Relaxed structures from a DFT study of RuO4 adsorbed on amorphous Al2O3 with 7.2 OH per nm²

They can include metastable forms and reference structures, such as a clean host or a free molecule. Learned potentials proposed many of the starting structures, and made any amorphous part.

A slab (Al36H14O65Ru), relaxed in r2SCAN+rVV10 with the first 52 atoms held:
116
Lattice="10.3634 0 0 -0.0736 10.699 0 0 0 29" pbc="T T F"
H 0.559 4.656 5
H 9.607 0.713 5.199
H 5.632 10.403 5.731
O 0.467 5.129 5.829
O 9.748 10.666 5.761
H 9.216 6.821 6.071
O 5.081 10.394 6.52
H 5.85 3.325 6.611
H 1.074 0.032 6.696
O 8.667 6.339 6.703
O 9.895 2.857 6.856
O 7.309 9.059 6.923
O 7.394 1.112 7.008
O 5.21 2.731 7.013
O 2.407 3.369 7.13
Al 9.449 4.684 7.081
Al 1.776 5.05 7.104
O 2.843 6.349 7.106
Al 8.641 10.293 7.097
O 1.708 0.529 7.281
Al 1.059 2.227 7.485
Al 5.694 1.061 7.626
O 7.882 4.029 7.639
O 9.609 8.793 7.656
Al 8.473 2.212 7.85
Al 5.698 9.097 7.78
Al 8.071 7.673 7.858
O 3.776 9.044 8.201
Al 3.864 3.176 8.336
O 0.419 4.942 8.326
O 9.387 0.712 8.424
Al 3.141 7.388 8.432
O 4.031 1.361 8.509
O 6.329 7.542 8.528
Al 2.936 10.63 8.5
O 5.972 10.427 8.972
Al 6.879 4.149 9.114
O 0.801 2.328 9.245
O 5.134 4.168 9.174
Al 10.305 8.272 9.16
O 1.593 7.613 9.329
O 9.011 7.104 9.36
O 7.605 2.534 9.503
O 2.728 4.054 9.619
Al 0.226 0.58 9.739
O 4.096 6.629 9.674
Al 0.954 4.024 9.782
O 1.936 10.629 9.955
O 7.274 5.504 10.122
Al 5.875 6.843 10.183
O 9.971 9.604 10.252
Al 4.009 4.947 10.604
Al 5.892 10.126 10.643
Al 8.892 5.938 10.699
O 10.05 4.549 10.95
Al 8.029 1.816 11.091
Al 1.985 7.267 11.083
O 9.755 1.321 11.226
O 6.374 8.449 11.189
O 4.392 10.529 11.503
O 6.893 0.558 11.576
O 2.475 5.65 11.571
O 5.232 5.974 11.623
O 0.26 7.419 11.659
Al 2.555 10.396 11.674
O 4.522 3.568 11.763
Al 10.096 9.127 11.899
O 2.734 8.532 12.061
O 2.309 1.443 12.247
O 7.647 3.121 12.195
O 8.601 5.925 12.512
O 0.892 10.218 12.531
Al 0.43 1.196 12.739
Al 3.485 2.585 12.807
Al 6.012 3.331 12.78
Al 9.656 4.361 12.801
Al 7.059 8.503 12.869
Al 5.337 0.228 13.049
O 8.81 8.618 12.96
O 0.278 2.917 13.336
Al 2.258 5.356 13.315
Al 5.118 6.142 13.327
O 5.062 1.91 13.495
O 0.536 5.507 13.53
Al 9.949 7.036 13.456
H 1.22 3.253 13.656
O 2.613 3.733 13.778
O 6.482 7.145 13.808
O 6.615 9.986 13.784
O 9.393 0.908 13.929
O 6.041 4.713 13.917
O 3.483 6.573 13.887
Al 2.829 8.343 13.934
O 3.897 9.969 13.917
Al 7.631 5.633 14.097
O 0.964 8.041 14.162
O 8.649 4.143 14.362
Al 8.033 10.642 14.654
Al 9.148 2.501 14.816
O 1.729 1.071 14.905
O 8.847 6.74 14.943
H 3.91 10.063 14.888
H 0.829 8.358 15.064
O 7.595 1.561 15.345
H 8.569 7.587 15.349
O 2.923 8.637 15.699
O 8.489 9.416 15.794
H 6.879 1.805 15.932
O 10.174 2.478 16.233
H 2.989 7.899 16.303
Ru 2.147 1.371 16.524
H 8.952 9.666 16.596
O 3.708 0.738 16.669
H 10.328 3.319 16.669
O 2.317 3 16.922
O 1.188 0.522 17.616

A slab (Al36H14O65Ru), relaxed in r2SCAN+rVV10 with the first 52 atoms held:
116
Lattice="10.3634 0 0 -0.0736 10.699 0 0 0 29" pbc="T T F"
H 0.559 4.656 5
H 9.607 0.713 5.199
H 5.632 10.403 5.731
O 0.467 5.129 5.829
O 9.748 10.666 5.761
H 9.216 6.821 6.071
O 5.081 10.394 6.52
H 5.85 3.325 6.611
H 1.074 0.032 6.696
O 8.667 6.339 6.703
O 9.895 2.857 6.856
O 7.309 9.059 6.923
O 7.394 1.112 7.008
O 5.21 2.731 7.013
O 2.407 3.369 7.13
Al 9.449 4.684 7.081
Al 1.776 5.05 7.104
O 2.843 6.349 7.106
Al 8.641 10.293 7.097
O 1.708 0.529 7.281
Al 1.059 2.227 7.485
Al 5.694 1.061 7.626
O 7.882 4.029 7.639
O 9.609 8.793 7.656
Al 8.473 2.212 7.85
Al 5.698 9.097 7.78
Al 8.071 7.673 7.858
O 3.776 9.044 8.201
Al 3.864 3.176 8.336
O 0.419 4.942 8.326
O 9.387 0.712 8.424
Al 3.141 7.388 8.432
O 4.031 1.361 8.509
O 6.329 7.542 8.528
Al 2.936 10.63 8.5
O 5.972 10.427 8.972
Al 6.879 4.149 9.114
O 0.801 2.328 9.245
O 5.134 4.168 9.174
Al 10.305 8.272 9.16
O 1.593 7.613 9.329
O 9.011 7.104 9.36
O 7.605 2.534 9.503
O 2.728 4.054 9.619
Al 0.226 0.58 9.739
O 4.096 6.629 9.674
Al 0.954 4.024 9.782
O 1.936 10.629 9.955
O 7.274 5.504 10.122
Al 5.875 6.843 10.183
O 9.971 9.604 10.252
Al 4.009 4.947 10.604
Al 5.892 10.126 10.643
Al 8.892 5.938 10.699
O 10.05 4.549 10.95
Al 8.029 1.816 11.091
Al 1.985 7.267 11.083
O 9.755 1.322 11.225
O 6.374 8.449 11.189
O 4.392 10.529 11.503
O 6.894 0.558 11.576
O 2.475 5.65 11.571
O 5.232 5.975 11.623
O 0.259 7.419 11.658
Al 2.555 10.396 11.674
O 4.522 3.568 11.763
Al 10.096 9.127 11.899
O 2.734 8.532 12.061
O 2.309 1.444 12.246
O 7.646 3.121 12.195
O 8.601 5.925 12.511
O 0.892 10.219 12.531
Al 0.431 1.197 12.738
Al 3.485 2.586 12.808
Al 6.012 3.331 12.78
Al 9.657 4.362 12.8
Al 7.059 8.503 12.868
Al 5.337 0.228 13.049
O 8.81 8.619 12.96
O 0.278 2.918 13.336
Al 2.258 5.356 13.315
Al 5.117 6.143 13.327
O 5.062 1.91 13.495
O 0.536 5.508 13.531
Al 9.948 7.036 13.456
H 1.22 3.253 13.656
O 2.613 3.733 13.779
O 6.481 7.145 13.807
O 6.615 9.985 13.784
O 9.393 0.909 13.928
O 6.04 4.714 13.916
O 3.482 6.574 13.888
Al 2.828 8.344 13.934
O 3.896 9.97 13.916
Al 7.631 5.633 14.096
O 0.963 8.043 14.161
O 8.649 4.143 14.361
Al 8.035 10.641 14.653
Al 9.147 2.501 14.813
O 1.727 1.071 14.901
O 8.846 6.74 14.943
H 3.907 10.066 14.887
H 0.822 8.372 15.058
O 7.596 1.56 15.343
H 8.568 7.587 15.349
O 2.922 8.64 15.699
O 8.494 9.416 15.793
H 6.88 1.804 15.93
O 10.177 2.481 16.228
H 2.974 7.902 16.305
Ru 2.145 1.374 16.52
H 8.959 9.668 16.593
O 3.705 0.741 16.666
H 10.336 3.326 16.655
O 2.318 3.004 16.915
O 1.186 0.528 17.614

A slab (Al36H14O65Ru), relaxed in r2SCAN+rVV10 with the first 52 atoms held:
116
Lattice="10.3634 0 0 -0.0736 10.699 0 0 0 29" pbc="T T F"
H 0.559 4.656 5
H 9.607 0.713 5.199
H 5.632 10.403 5.731
O 0.467 5.129 5.829
O 9.748 10.666 5.761
H 9.216 6.821 6.071
O 5.081 10.394 6.52
H 5.85 3.325 6.611
H 1.074 0.032 6.696
O 8.667 6.339 6.703
O 9.895 2.857 6.856
O 7.309 9.059 6.923
O 7.394 1.112 7.008
O 5.21 2.731 7.013
O 2.407 3.369 7.13
Al 9.449 4.684 7.081
Al 1.776 5.05 7.104
O 2.843 6.349 7.106
Al 8.641 10.293 7.097
O 1.708 0.529 7.281
Al 1.059 2.227 7.485
Al 5.694 1.061 7.626
O 7.882 4.029 7.639
O 9.609 8.793 7.656
Al 8.473 2.212 7.85
Al 5.698 9.097 7.78
Al 8.071 7.673 7.858
O 3.776 9.044 8.201
Al 3.864 3.176 8.336
O 0.419 4.942 8.326
O 9.387 0.712 8.424
Al 3.141 7.388 8.432
O 4.031 1.361 8.509
O 6.329 7.542 8.528
Al 2.936 10.63 8.5
O 5.972 10.427 8.972
Al 6.879 4.149 9.114
O 0.801 2.328 9.245
O 5.134 4.168 9.174
Al 10.305 8.272 9.16
O 1.593 7.613 9.329
O 9.011 7.104 9.36
O 7.605 2.534 9.503
O 2.728 4.054 9.619
Al 0.226 0.58 9.739
O 4.096 6.629 9.674
Al 0.954 4.024 9.782
O 1.936 10.629 9.955
O 7.274 5.504 10.122
Al 5.875 6.843 10.183
O 9.971 9.604 10.252
Al 4.009 4.947 10.604
Al 5.893 10.126 10.643
Al 8.892 5.938 10.699
O 10.05 4.549 10.95
Al 8.029 1.816 11.091
Al 1.985 7.267 11.083
O 9.755 1.321 11.226
O 6.374 8.449 11.189
O 4.392 10.529 11.503
O 6.894 0.558 11.576
O 2.475 5.65 11.571
O 5.232 5.974 11.623
O 0.26 7.419 11.659
Al 2.555 10.396 11.674
O 4.522 3.568 11.763
Al 10.096 9.127 11.899
O 2.735 8.531 12.061
O 2.309 1.443 12.246
O 7.646 3.12 12.195
O 8.602 5.925 12.511
O 0.892 10.218 12.531
Al 0.431 1.196 12.738
Al 3.485 2.585 12.807
Al 6.012 3.33 12.78
Al 9.657 4.361 12.801
Al 7.059 8.502 12.868
Al 5.336 0.227 13.049
O 8.81 8.619 12.96
O 0.278 2.917 13.336
Al 2.258 5.355 13.314
Al 5.118 6.142 13.327
O 5.062 1.909 13.495
O 0.536 5.507 13.53
Al 9.949 7.036 13.456
H 1.221 3.253 13.656
O 2.613 3.732 13.778
O 6.482 7.144 13.807
O 6.614 9.985 13.784
O 9.393 0.908 13.928
O 6.041 4.713 13.916
O 3.483 6.572 13.887
Al 2.83 8.342 13.934
O 3.896 9.969 13.917
Al 7.631 5.633 14.096
O 0.965 8.041 14.163
O 8.649 4.143 14.361
Al 8.034 10.641 14.653
Al 9.148 2.501 14.814
O 1.725 1.066 14.902
O 8.847 6.74 14.943
H 3.908 10.065 14.888
H 0.827 8.363 15.063
O 7.595 1.56 15.342
H 8.568 7.587 15.349
O 2.926 8.636 15.699
O 8.49 9.416 15.794
H 6.875 1.805 15.924
O 10.176 2.477 16.23
H 2.986 7.896 16.303
Ru 2.155 1.378 16.515
H 8.954 9.666 16.595
O 3.718 0.748 16.654
H 10.323 3.317 16.669
O 2.325 3.01 16.901
O 1.206 0.535 17.621
